Relaxed surfaces of Ca5B30Si4 (Cmmm)

Miller indices refer to the conventional cell with roughly a = 5.9 Å, b = 72.1 Å, c = 4.1 Å. A slab's termination, or an adsorbate's site, needn't be the most stable one. Unless it was free, the lattice is the bulk crystal's, which may come from another functional.

A (010) slab with B30Ca5Si2 beyond the crystal's formula (B240Ca40Si30), relaxed in r2SCAN:
310
Lattice="7.2011 0 0 2.4921 6.7561 0 0 0 84.6195" pbc="T T F"
Si 2.69 4.384 6.945
Si 4.635 5.74 7.411
Si 4.096 0.345 7.723
Si 3.314 2.579 8.503
Si 8.413 5.595 8.503
Si 1.763 0.876 8.754
Si 6.279 4.729 8.754
B 4.177 2.958 10.287
B 9.067 6.273 10.287
B 0.805 0.462 10.414
B 5.558 3.974 10.414
B 6.539 1.038 11.162
B 5.591 2.398 11.162
B 4.124 4.383 11.274
B 3.185 5.73 11.274
Ca 3.6 -0.001 11.414
Ca 1.249 3.38 11.377
B 4.125 2.824 12.046
B 8.924 6.271 12.046
B 0.69 0.496 12.137
B 5.551 3.854 12.137
B 3.146 2.153 13.244
B 7.955 5.584 13.244
B 1.678 1.179 13.306
B 6.533 4.544 13.306
B 1.745 2.711 14.134
B 7.994 4.077 14.134
B 3.113 0.673 14.16
Ca 6.036 1.698 14.167
Ca 3.677 5.073 14.171
B 6.556 6.066 14.16
B 1.717 1.218 15.037
B 3.168 2.199 14.996
B 6.584 4.567 15.037
B 8.006 5.589 14.996
B 0.73 0.527 16.195
B 4.153 2.888 16.165
B 5.594 3.881 16.195
B 8.993 6.275 16.165
B 4.158 4.394 17.041
B 3.207 5.759 17.041
Ca 3.61 0.006 17.091
B 6.504 1.012 17.06
B 5.555 2.373 17.06
Ca 1.256 3.385 17.092
B 0.719 0.5 17.932
B 4.126 2.883 17.912
B 5.564 3.88 17.932
B 8.98 6.251 17.912
B 1.707 1.188 19.094
B 3.14 2.195 19.079
B 6.552 4.568 19.094
B 7.992 5.564 19.079
B 3.135 0.688 19.956
Ca 6.031 1.694 19.981
B 1.725 2.699 19.96
B 7.976 4.062 19.96
Ca 3.677 5.073 19.981
B 6.577 6.081 19.956
B 1.718 1.194 20.835
B 3.151 2.198 20.824
B 6.561 4.576 20.835
B 7.999 5.574 20.824
B 0.73 0.506 21.998
B 4.138 2.886 21.99
B 5.574 3.887 21.998
B 8.986 6.262 21.99
Ca 3.608 0.005 22.877
B 6.507 1.013 22.864
B 5.557 2.376 22.864
Ca 1.253 3.383 22.876
B 4.151 4.39 22.867
B 3.201 5.753 22.867
B 0.723 0.504 23.739
B 4.134 2.88 23.734
B 5.57 3.882 23.739
B 8.98 6.26 23.734
B 1.71 1.192 24.903
B 3.147 2.192 24.899
B 6.557 4.57 24.903
B 7.993 5.572 24.899
B 3.131 0.686 25.773
Ca 6.03 1.694 25.772
B 1.728 2.701 25.773
B 7.979 4.064 25.773
Ca 3.676 5.072 25.772
B 6.574 6.079 25.773
B 1.712 1.194 26.645
B 3.149 2.194 26.643
B 6.559 4.571 26.645
B 7.995 5.573 26.643
B 0.725 0.506 27.81
B 4.136 2.882 27.808
B 5.572 3.883 27.81
B 8.982 6.261 27.808
Ca 3.607 0.004 28.67
B 6.505 1.012 28.68
B 5.555 2.375 28.68
Ca 1.252 3.382 28.67
B 4.151 4.39 28.68
B 3.2 5.753 28.68
B 0.724 0.504 29.552
B 4.134 2.881 29.551
B 5.57 3.882 29.552
B 8.981 6.259 29.551
B 1.711 1.192 30.717
B 3.147 2.193 30.716
B 6.557 4.57 30.717
B 7.993 5.571 30.716
B 3.131 0.685 31.588
Ca 6.029 1.693 31.562
B 1.726 2.7 31.588
B 7.978 4.063 31.588
Ca 3.675 5.071 31.562
B 6.573 6.079 31.588
B 1.712 1.193 32.459
B 3.146 2.193 32.459
B 6.558 4.571 32.459
B 7.993 5.571 32.459
B 0.725 0.505 33.623
B 4.133 2.88 33.623
B 5.571 3.883 33.623
B 8.979 6.258 33.623
Ca 3.606 0.004 34.501
B 6.505 1.01 34.49
B 5.553 2.375 34.49
Ca 1.251 3.382 34.501
B 4.15 4.388 34.49
B 3.199 5.753 34.49
B 0.727 0.507 35.364
B 4.13 2.879 35.364
B 5.573 3.885 35.364
B 8.976 6.257 35.364
B 1.702 1.186 36.551
B 3.155 2.199 36.552
B 6.549 4.564 36.551
B 8.001 5.577 36.552
Ca 6.029 1.693 37.259
Ca 3.675 5.071 37.259
B 3.133 0.681 37.415
B 1.723 2.704 37.415
B 7.98 4.059 37.415
B 6.569 6.082 37.415
B 1.726 1.203 38.295
B 3.129 2.181 38.296
B 6.573 4.581 38.295
B 7.975 5.559 38.296
Si 0.954 0.665 40.057
Si 3.899 2.718 40.058
Si 5.801 4.043 40.057
Si 8.746 6.096 40.058
Si 4.56 0.669 41.131
Si 7.492 2.713 41.13
Si 2.205 4.047 41.131
Si 5.138 6.091 41.13
Si 4.555 0.665 43.49
Si 7.488 2.709 43.489
Si 2.201 4.043 43.49
Si 5.133 6.088 43.489
Si 0.948 0.66 44.561
Si 3.893 2.713 44.563
Si 5.794 4.038 44.561
Si 8.739 6.091 44.563
B 1.718 1.197 46.323
B 3.121 2.175 46.324
B 6.564 4.575 46.323
B 7.967 5.553 46.324
B 3.124 0.674 47.205
B 1.714 2.697 47.205
B 7.97 4.052 47.205
B 6.56 6.075 47.205
Ca 6.019 1.685 47.361
Ca 3.664 5.063 47.361
B 1.692 1.179 48.068
B 3.145 2.192 48.068
B 6.539 4.557 48.068
B 7.991 5.57 48.068
B 0.717 0.5 49.255
B 4.12 2.871 49.256
B 5.563 3.878 49.255
B 8.966 6.25 49.256
B 6.494 1.003 50.129
B 5.543 2.368 50.129
Ca 8.442 3.374 50.119
B 4.14 4.381 50.129
B 3.189 5.746 50.129
Ca 6.087 6.752 50.119
B 0.714 0.498 50.997
B 4.122 2.873 50.996
B 5.561 3.876 50.997
B 8.969 6.251 50.996
B 1.701 1.185 52.16
B 3.135 2.185 52.16
B 6.547 4.563 52.16
B 7.982 5.563 52.16
B 3.12 0.678 53.032
B 1.716 2.693 53.032
B 7.967 4.056 53.032
B 6.562 6.071 53.032
Ca 6.018 1.685 53.057
Ca 3.664 5.063 53.057
B 1.7 1.185 53.903
B 3.136 2.186 53.902
B 6.547 4.563 53.903
B 7.982 5.564 53.902
B 0.713 0.497 55.069
B 4.123 2.874 55.067
B 5.559 3.875 55.069
B 8.97 6.252 55.067
B 6.493 1.003 55.94
B 5.542 2.366 55.94
Ca 8.441 3.374 55.949
B 4.138 4.381 55.939
B 3.188 5.744 55.939
Ca 6.086 6.752 55.949
B 0.711 0.495 56.812
B 4.121 2.873 56.81
B 5.558 3.874 56.812
B 8.968 6.251 56.81
B 1.698 1.183 57.977
B 3.134 2.185 57.974
B 6.545 4.562 57.977
B 7.981 5.562 57.974
B 3.12 0.677 58.847
Ca 6.018 1.685 58.848
B 1.714 2.692 58.847
B 7.965 4.055 58.847
Ca 3.663 5.063 58.848
B 6.562 6.07 58.847
B 1.701 1.185 59.72
B 3.136 2.186 59.716
B 6.546 4.564 59.72
B 7.983 5.564 59.716
B 0.713 0.496 60.885
B 4.123 2.874 60.88
B 5.559 3.876 60.885
B 8.97 6.252 60.88
Ca 8.44 3.373 61.743
Ca 6.085 6.751 61.743
B 6.492 1.003 61.753
B 5.542 2.366 61.753
B 4.137 4.38 61.756
B 3.186 5.743 61.756
B 0.707 0.494 62.629
B 4.119 2.869 62.622
B 5.555 3.871 62.629
B 8.964 6.25 62.622
B 1.694 1.182 63.795
B 3.132 2.18 63.785
B 6.542 4.558 63.795
B 7.976 5.562 63.785
Ca 6.016 1.683 64.639
Ca 3.663 5.062 64.638
B 3.116 0.675 64.663
B 1.717 2.694 64.659
B 7.968 4.057 64.659
B 6.558 6.068 64.663
B 1.701 1.192 65.54
B 3.141 2.188 65.525
B 6.554 4.562 65.54
B 7.986 5.568 65.525
B 0.714 0.505 66.708
B 4.129 2.876 66.687
B 5.567 3.873 66.708
B 8.974 6.256 66.687
Ca 8.438 3.371 67.527
Ca 6.084 6.75 67.528
B 6.486 0.997 67.578
B 5.535 2.362 67.578
B 4.138 4.383 67.559
B 3.19 5.744 67.559
B 4.1 2.875 68.424
B 8.963 6.229 68.424
B 0.7 0.481 68.455
B 5.54 3.869 68.455
B 1.687 1.167 69.624
B 3.109 2.189 69.583
B 6.526 4.557 69.624
B 7.976 5.538 69.583
Ca 6.016 1.684 70.448
B 3.138 0.69 70.459
B 1.699 2.679 70.486
B 7.948 4.045 70.486
Ca 3.657 5.058 70.452
B 6.58 6.083 70.459
B 3.16 2.212 71.314
B 8.015 5.577 71.314
B 1.738 1.172 71.376
B 6.548 4.603 71.376
B 4.143 2.903 72.482
B 9.003 6.26 72.482
B 0.769 0.485 72.574
B 5.568 3.932 72.574
Ca 3.601 0.001 73.206
Ca 8.444 3.376 73.243
B 6.508 1.026 73.345
B 5.569 2.373 73.345
B 4.102 4.358 73.458
B 3.154 5.719 73.458
B 4.135 2.782 74.205
B 8.888 6.295 74.205
B 0.626 0.483 74.332
B 5.516 3.798 74.332
Si 3.414 2.028 75.866
Si 7.93 5.88 75.866
Si 1.28 1.161 76.117
Si 6.379 4.177 76.117
Si 5.598 6.411 76.896
Si 5.059 1.016 77.208
Si 7.003 2.372 77.674

A (010) slab with B60Ca10Si2 beyond the crystal's formula (B240Ca40Si26), relaxed in r2SCAN:
306
Lattice="5.9077 0 0 0 8.2353 0 0 0 84.6195" pbc="T T F"
Si 0.014 6.176 7.341
Si 1.796 4.961 8.756
Si 4.135 4.963 8.755
Si 1.796 7.392 8.756
Si 4.135 7.39 8.755
B 0.869 4.211 10.342
B 5.059 4.211 10.342
B 0.869 8.142 10.342
B 5.059 8.142 10.342
B 0.011 1.229 11.087
B 0.011 2.888 11.087
B 0.01 5.355 11.339
B 0.01 6.998 11.339
Ca 2.965 2.059 11.453
Ca 2.965 6.176 11.485
B 0.888 0.054 12.092
B 5.041 0.054 12.092
B 0.888 4.063 12.092
B 5.041 4.063 12.092
B 2.083 0.042 13.279
B 3.845 0.042 13.279
B 2.083 4.075 13.279
B 3.845 4.075 13.279
B 2.964 5.339 14.123
B 2.964 7.014 14.123
B 2.964 1.232 14.194
Ca 0.01 2.059 14.198
B 2.964 2.885 14.194
Ca 0.01 6.176 14.185
B 2.086 4.131 15.021
B 3.843 4.131 15.021
B 2.086 8.222 15.021
B 3.843 8.222 15.021
B 0.885 4.13 16.186
B 5.043 4.13 16.186
B 0.885 8.223 16.186
B 5.043 8.223 16.186
B 0.01 1.227 17.047
B 0.01 2.89 17.047
Ca 2.964 2.059 17.102
B 0.01 5.347 17.07
Ca 2.964 6.176 17.101
B 0.01 7.006 17.07
B 0.885 0.005 17.929
B 5.043 0.005 17.929
B 0.885 4.113 17.929
B 5.043 4.113 17.929
B 2.089 0.004 19.094
B 3.84 0.004 19.093
B 2.089 4.113 19.094
B 3.84 4.113 19.093
B 2.964 1.228 19.969
Ca 0.011 2.059 19.987
B 2.964 2.889 19.969
B 2.964 5.345 19.961
Ca 0.01 6.176 19.985
B 2.964 7.008 19.961
B 2.089 4.119 20.836
B 3.839 4.119 20.836
B 2.089 8.233 20.836
B 3.839 8.234 20.836
B 0.886 4.119 22
B 5.043 4.119 22
B 0.886 8.234 22
B 5.043 8.234 22
B 0.01 1.228 22.87
Ca 2.965 2.059 22.883
B 0.01 2.89 22.87
B 0.01 5.346 22.873
Ca 2.965 6.176 22.882
B 0.01 7.007 22.873
B 0.885 0.001 23.742
B 5.043 0.001 23.742
B 0.885 4.117 23.742
B 5.043 4.117 23.742
B 2.089 0 24.907
B 3.839 0.001 24.907
B 2.089 4.117 24.907
B 3.839 4.117 24.907
B 2.964 1.228 25.778
Ca 0.011 2.059 25.779
B 2.964 2.89 25.778
B 2.964 5.346 25.777
Ca 0.011 6.176 25.779
B 2.964 7.007 25.777
B 2.089 0 26.649
B 3.839 0 26.649
B 2.089 4.118 26.649
B 3.839 4.118 26.649
B 0.885 0 27.813
B 5.043 0 27.814
B 0.885 4.118 27.813
B 5.043 4.118 27.814
B 0.01 1.228 28.684
Ca 2.964 2.059 28.677
B 0.01 2.89 28.684
B 0.01 5.346 28.685
Ca 2.964 6.176 28.677
B 0.01 7.007 28.685
B 0.885 0 29.556
B 5.042 0 29.556
B 0.885 4.118 29.556
B 5.042 4.118 29.556
B 2.088 0 30.721
B 3.839 0 30.721
B 2.088 4.118 30.721
B 3.839 4.118 30.721
B 2.963 1.228 31.592
Ca 0.01 2.059 31.569
B 2.963 2.889 31.592
B 2.963 5.346 31.592
Ca 0.009 6.176 31.569
B 2.963 7.007 31.592
B 2.088 0 32.463
B 3.837 0 32.463
B 2.088 4.118 32.463
B 3.837 4.118 32.463
B 0.885 0 33.626
B 5.039 0 33.627
B 0.885 4.118 33.626
B 5.039 4.118 33.627
B 0.009 1.227 34.494
Ca 2.963 2.059 34.505
B 0.009 2.891 34.494
B 0.009 5.345 34.494
Ca 2.963 6.176 34.505
B 0.009 7.008 34.494
B 0.889 0 35.367
B 5.037 0 35.368
B 0.889 4.118 35.367
B 5.037 4.118 35.368
B 2.077 0 36.555
B 3.848 0 36.556
B 2.077 4.118 36.555
B 3.848 4.118 36.556
Ca 0.008 2.059 37.266
Ca 0.008 6.176 37.266
B 2.962 1.233 37.418
B 2.962 2.885 37.418
B 2.962 5.351 37.418
B 2.962 7.002 37.418
B 2.106 0 38.298
B 3.816 0 38.3
B 2.106 4.118 38.298
B 3.816 4.118 38.3
Si 1.164 0 40.058
Si 4.755 0 40.061
Si 1.164 4.118 40.058
Si 4.755 4.118 40.061
Si 1.792 2.059 41.13
Si 4.126 2.059 41.132
Si 1.792 6.176 41.13
Si 4.126 6.176 41.132
Si 1.782 2.059 43.487
Si 4.116 2.059 43.49
Si 1.782 6.176 43.487
Si 4.116 6.176 43.49
Si 1.152 0 44.559
Si 4.743 0 44.561
Si 1.152 4.118 44.559
Si 4.743 4.118 44.561
B 2.092 0 46.319
B 3.802 0 46.321
B 2.092 4.118 46.319
B 3.802 4.118 46.321
B 2.946 1.233 47.201
B 2.946 2.885 47.201
B 2.946 5.351 47.201
B 2.946 7.002 47.201
Ca 5.9 2.059 47.354
Ca 5.9 6.176 47.354
B 2.06 0 48.064
B 3.831 0 48.065
B 2.06 4.118 48.064
B 3.831 4.118 48.065
B 0.871 0 49.251
B 5.019 0 49.252
B 0.871 4.118 49.251
B 5.019 4.118 49.252
B 5.899 1.227 50.125
Ca 2.945 2.059 50.114
B 5.899 2.891 50.125
B 5.899 5.345 50.126
Ca 2.945 6.176 50.114
B 5.899 7.008 50.126
B 0.868 0 50.992
B 5.022 0 50.993
B 0.868 4.118 50.992
B 5.022 4.118 50.993
B 2.071 0 52.156
B 3.819 0 52.157
B 2.071 4.118 52.156
B 3.819 4.118 52.157
B 2.945 1.228 53.028
B 2.945 2.889 53.028
B 2.945 5.346 53.028
B 2.945 7.007 53.028
Ca 5.898 2.059 53.051
Ca 5.898 6.176 53.051
B 2.069 0 53.899
B 3.819 0 53.899
B 2.069 4.118 53.899
B 3.819 4.118 53.899
B 0.865 0 55.063
B 5.023 0 55.064
B 0.865 4.118 55.063
B 5.023 4.118 55.064
B 5.898 1.228 55.935
Ca 2.944 2.059 55.942
B 5.898 2.89 55.935
B 5.898 5.346 55.935
Ca 2.944 6.176 55.942
B 5.898 7.007 55.935
B 0.865 0 56.806
B 5.022 0 56.806
B 0.865 4.117 56.806
B 5.022 4.117 56.806
B 2.069 0 57.97
B 3.819 0 57.97
B 2.069 4.117 57.97
B 3.819 4.117 57.97
B 2.944 1.228 58.842
Ca 5.897 2.059 58.841
B 2.944 2.89 58.842
B 2.944 5.346 58.841
Ca 5.897 6.176 58.841
B 2.944 7.007 58.841
B 2.068 -0.001 59.713
B 3.819 0 59.713
B 2.068 4.118 59.713
B 3.819 4.118 59.713
B 0.865 -0.001 60.877
B 5.022 -0.001 60.877
B 0.865 4.118 60.877
B 5.022 4.118 60.877
B 5.897 1.228 61.747
Ca 2.943 2.059 61.737
B 5.897 2.889 61.747
B 5.897 5.346 61.75
Ca 2.943 6.176 61.737
B 5.897 7.007 61.75
B 0.865 0.001 62.62
B 5.022 0.002 62.619
B 0.865 4.116 62.62
B 5.022 4.116 62.619
B 2.068 0.002 63.784
B 3.819 0.002 63.784
B 2.068 4.116 63.784
B 3.819 4.116 63.784
Ca 5.897 2.059 64.634
Ca 5.897 6.176 64.633
B 2.943 1.228 64.659
B 2.943 2.89 64.659
B 2.944 5.346 64.651
B 2.944 7.007 64.651
B 2.068 4.122 65.526
B 3.819 4.122 65.526
B 2.068 8.231 65.526
B 3.819 8.231 65.526
B 0.865 4.123 66.691
B 5.022 4.123 66.691
B 0.865 8.23 66.691
B 5.022 8.23 66.691
B 5.898 1.23 67.55
Ca 2.944 2.059 67.519
B 5.898 2.888 67.55
Ca 2.944 6.176 67.517
B 5.897 5.345 67.573
B 5.897 7.008 67.573
B 0.865 0.012 68.433
B 5.022 0.012 68.433
B 0.865 4.105 68.433
B 5.022 4.105 68.433
B 2.065 0.014 69.599
B 3.822 0.014 69.599
B 2.065 4.104 69.599
B 3.822 4.104 69.599
Ca 5.897 2.059 70.434
B 2.944 5.35 70.425
Ca 5.897 6.176 70.421
B 2.944 7.003 70.425
B 2.943 1.222 70.496
B 2.943 2.896 70.496
B 2.062 4.16 71.341
B 3.825 4.16 71.341
B 2.062 8.193 71.341
B 3.825 8.193 71.341
B 0.867 4.172 72.527
B 5.02 4.172 72.527
B 0.867 8.181 72.527
B 5.02 8.181 72.527
Ca 2.943 2.059 73.134
Ca 2.943 6.176 73.166
B 5.898 1.237 73.281
B 5.898 2.88 73.281
B 5.897 5.347 73.533
B 5.897 7.006 73.533
B 0.848 0.093 74.277
B 5.039 0.093 74.277
B 0.848 4.025 74.277
B 5.039 4.024 74.277
Si 1.773 0.845 75.864
Si 4.112 0.844 75.864
Si 1.773 3.273 75.864
Si 4.112 3.274 75.864
Si 5.894 2.059 77.279

A (010) slab with B30Ca5 beyond the crystal's formula (B240Ca40Si28), relaxed in r2SCAN:
308
Lattice="5.9077 0 0 0 8.2353 0 0 0 84.6195" pbc="T T F"
Si 1.196 6.176 6.934
Si 4.711 6.176 6.934
Si 1.827 4.87 8.736
Si 4.08 4.87 8.736
Si 1.827 7.482 8.736
Si 4.08 7.482 8.736
B 0.852 4.217 10.326
B 5.056 4.217 10.326
B 0.852 8.136 10.326
B 5.056 8.136 10.326
B 0 1.225 11.081
B 0 2.892 11.081
B 0 5.353 11.33
B 0 7 11.33
Ca 2.954 2.059 11.412
Ca 2.954 6.176 11.49
B 0.886 0.052 12.074
B 5.022 0.052 12.074
B 0.886 4.065 12.074
B 5.022 4.065 12.074
B 2.072 0.043 13.273
B 3.835 0.043 13.273
B 2.072 4.074 13.273
B 3.835 4.074 13.273
B 2.954 5.338 14.118
B 2.954 7.015 14.118
B 2.954 1.232 14.186
Ca 0 2.059 14.179
B 2.954 2.886 14.186
Ca 0 6.176 14.179
B 2.076 4.13 15.016
B 3.831 4.13 15.016
B 2.076 8.223 15.016
B 3.831 8.223 15.016
B 0.875 4.13 16.181
B 5.033 4.13 16.181
B 0.875 8.223 16.181
B 5.033 8.223 16.181
B 0 1.227 17.041
B 0 2.89 17.041
Ca 2.954 2.059 17.098
B 0 5.347 17.064
Ca 2.954 6.176 17.1
B 0 7.006 17.064
B 0.875 0.005 17.923
B 5.032 0.005 17.923
B 0.875 4.112 17.923
B 5.032 4.112 17.923
B 2.078 0.004 19.088
B 3.829 0.004 19.088
B 2.078 4.113 19.088
B 3.829 4.113 19.088
B 2.954 1.228 19.964
Ca 0 2.059 19.984
B 2.954 2.889 19.964
B 2.954 5.345 19.956
Ca 0 6.176 19.985
B 2.954 7.008 19.956
B 2.079 4.12 20.831
B 3.829 4.12 20.831
B 2.079 8.233 20.831
B 3.829 8.233 20.831
B 0.875 4.119 21.995
B 5.032 4.119 21.995
B 0.875 8.234 21.995
B 5.032 8.234 21.995
B 0 1.228 22.865
Ca 2.954 2.059 22.88
B 0 2.89 22.865
B 0 5.346 22.868
Ca 2.954 6.176 22.879
B 0 7.007 22.868
B 0.875 0.001 23.738
B 5.033 0.001 23.738
B 0.875 4.117 23.738
B 5.033 4.117 23.738
B 2.079 0.001 24.902
B 3.829 0.001 24.902
B 2.079 4.117 24.902
B 3.829 4.117 24.902
B 2.954 1.228 25.774
Ca 0 2.059 25.774
B 2.954 2.89 25.774
B 2.954 5.346 25.773
Ca 0 6.176 25.774
B 2.954 7.007 25.773
B 2.079 0 26.645
B 3.829 0 26.645
B 2.079 4.118 26.645
B 3.829 4.118 26.645
B 0.875 0 27.809
B 5.033 0 27.809
B 0.875 4.118 27.809
B 5.033 4.118 27.809
B 0 1.228 28.68
Ca 2.954 2.059 28.672
B 0 2.89 28.68
B 0 5.346 28.68
Ca 2.954 6.176 28.672
B 0 7.007 28.68
B 0.875 0 29.552
B 5.032 0 29.552
B 0.875 4.118 29.552
B 5.032 4.118 29.552
B 2.079 0 30.716
B 3.829 0 30.716
B 2.079 4.118 30.716
B 3.829 4.118 30.716
B 2.954 1.228 31.588
Ca 0 2.059 31.563
B 2.954 2.889 31.588
B 2.954 5.346 31.587
Ca 0 6.176 31.563
B 2.954 7.007 31.587
B 2.08 0 32.459
B 3.828 0 32.459
B 2.08 4.118 32.459
B 3.828 4.118 32.459
B 0.877 0 33.622
B 5.031 0 33.622
B 0.877 4.118 33.622
B 5.031 4.118 33.622
B 0 1.227 34.49
Ca 2.954 2.059 34.501
B 0 2.891 34.49
B 0 5.345 34.49
Ca 2.954 6.176 34.501
B 0 7.008 34.49
B 0.88 0 35.363
B 5.028 0 35.363
B 0.88 4.118 35.363
B 5.028 4.118 35.363
B 2.069 0 36.551
B 3.839 0 36.551
B 2.069 4.118 36.551
B 3.839 4.118 36.551
Ca 0 2.059 37.258
Ca 0 6.176 37.258
B 2.954 1.233 37.414
B 2.954 2.885 37.414
B 2.954 5.351 37.414
B 2.954 7.002 37.414
B 2.099 0 38.295
B 3.809 0 38.295
B 2.099 4.118 38.295
B 3.809 4.118 38.295
Si 1.159 0 40.057
Si 4.749 0 40.057
Si 1.159 4.118 40.057
Si 4.749 4.118 40.057
Si 1.787 2.059 41.13
Si 4.121 2.059 41.13
Si 1.787 6.176 41.13
Si 4.121 6.176 41.13
Si 1.787 2.059 43.49
Si 4.121 2.059 43.49
Si 1.787 6.176 43.49
Si 4.121 6.176 43.49
Si 1.159 0 44.562
Si 4.749 0 44.562
Si 1.159 4.118 44.562
Si 4.749 4.118 44.562
B 2.099 0 46.324
B 3.809 0 46.324
B 2.099 4.118 46.324
B 3.809 4.118 46.324
B 2.954 1.233 47.206
B 2.954 2.885 47.206
B 2.954 5.351 47.206
B 2.954 7.002 47.206
Ca 0 2.059 47.361
Ca 0 6.176 47.361
B 2.069 0 48.068
B 3.839 0 48.068
B 2.069 4.118 48.068
B 3.839 4.118 48.068
B 0.88 0 49.256
B 5.028 0 49.256
B 0.88 4.118 49.256
B 5.028 4.118 49.256
B 0 1.227 50.13
Ca 2.954 2.059 50.119
B 0 2.891 50.13
B 0 5.345 50.13
Ca 2.954 6.176 50.119
B 0 7.008 50.13
B 0.877 0 50.997
B 5.031 0 50.997
B 0.877 4.118 50.997
B 5.031 4.118 50.997
B 2.08 0 52.161
B 3.828 0 52.161
B 2.08 4.118 52.161
B 3.828 4.118 52.161
B 2.954 1.228 53.032
B 2.954 2.889 53.032
B 2.954 5.346 53.032
B 2.954 7.007 53.032
Ca 0 2.059 53.056
Ca 0 6.176 53.056
B 2.079 0 53.903
B 3.829 0 53.903
B 2.079 4.118 53.903
B 3.829 4.118 53.903
B 0.875 0 55.068
B 5.032 0 55.068
B 0.875 4.118 55.068
B 5.032 4.118 55.068
B 0 1.228 55.939
Ca 2.954 2.059 55.947
B 0 2.89 55.939
B 0 5.346 55.939
Ca 2.954 6.176 55.947
B 0 7.007 55.939
B 0.875 0 56.81
B 5.033 0 56.81
B 0.875 4.117 56.81
B 5.033 4.117 56.81
B 2.079 0 57.975
B 3.829 0 57.975
B 2.079 4.117 57.975
B 3.829 4.117 57.975
B 2.954 1.228 58.847
Ca 0 2.059 58.845
B 2.954 2.89 58.847
B 2.954 5.346 58.845
Ca 0 6.176 58.845
B 2.954 7.007 58.845
B 2.079 -0.001 59.717
B 3.829 -0.001 59.717
B 2.079 4.118 59.717
B 3.829 4.118 59.717
B 0.875 -0.001 60.882
B 5.033 -0.001 60.882
B 0.875 4.118 60.882
B 5.033 4.118 60.882
Ca 2.954 2.059 61.74
Ca 2.954 6.176 61.74
B 0 1.228 61.751
B 0 2.89 61.751
B 0 5.346 61.754
B 0 7.007 61.754
B 0.875 0.002 62.624
B 5.032 0.002 62.624
B 0.875 4.116 62.624
B 5.032 4.116 62.624
B 2.079 0.002 63.789
B 3.829 0.002 63.789
B 2.079 4.116 63.789
B 3.829 4.116 63.789
Ca 0 2.059 64.634
Ca 0 6.176 64.635
B 2.954 1.228 64.664
B 2.954 2.89 64.664
B 2.954 5.346 64.655
B 2.954 7.007 64.655
B 2.078 4.122 65.531
B 3.829 4.122 65.531
B 2.078 8.231 65.531
B 3.829 8.231 65.531
B 0.875 4.123 66.696
B 5.032 4.123 66.696
B 0.875 8.23 66.696
B 5.032 8.23 66.696
Ca 2.954 2.059 67.519
Ca 2.954 6.176 67.521
B 0 1.23 67.555
B 0 2.888 67.555
B 0 5.345 67.579
B 0 7.008 67.579
B 0.875 0.012 68.439
B 5.033 0.012 68.439
B 0.875 4.105 68.439
B 5.033 4.105 68.439
B 2.076 0.013 69.604
B 3.831 0.013 69.604
B 2.076 4.105 69.604
B 3.831 4.105 69.604
Ca 0 2.059 70.441
B 2.954 5.349 70.433
Ca 0 6.176 70.441
B 2.954 7.004 70.433
B 2.954 1.221 70.501
B 2.954 2.897 70.501
B 2.072 4.161 71.347
B 3.835 4.161 71.347
B 2.072 8.192 71.347
B 3.835 8.192 71.347
B 0.886 4.17 72.546
B 5.022 4.17 72.546
B 0.886 8.183 72.546
B 5.022 8.183 72.546
Ca 2.954 2.059 73.13
Ca 2.954 6.176 73.208
B 0 1.236 73.29
B 0 2.882 73.29
B 0 5.343 73.539
B 0 7.01 73.539
B 0.852 0.099 74.294
B 5.056 0.099 74.294
B 0.852 4.019 74.294
B 5.056 4.019 74.294
Si 1.827 0.753 75.884
Si 4.08 0.753 75.884
Si 1.827 3.365 75.884
Si 4.08 3.365 75.884
Si 1.196 2.059 77.686
Si 4.711 2.059 77.686
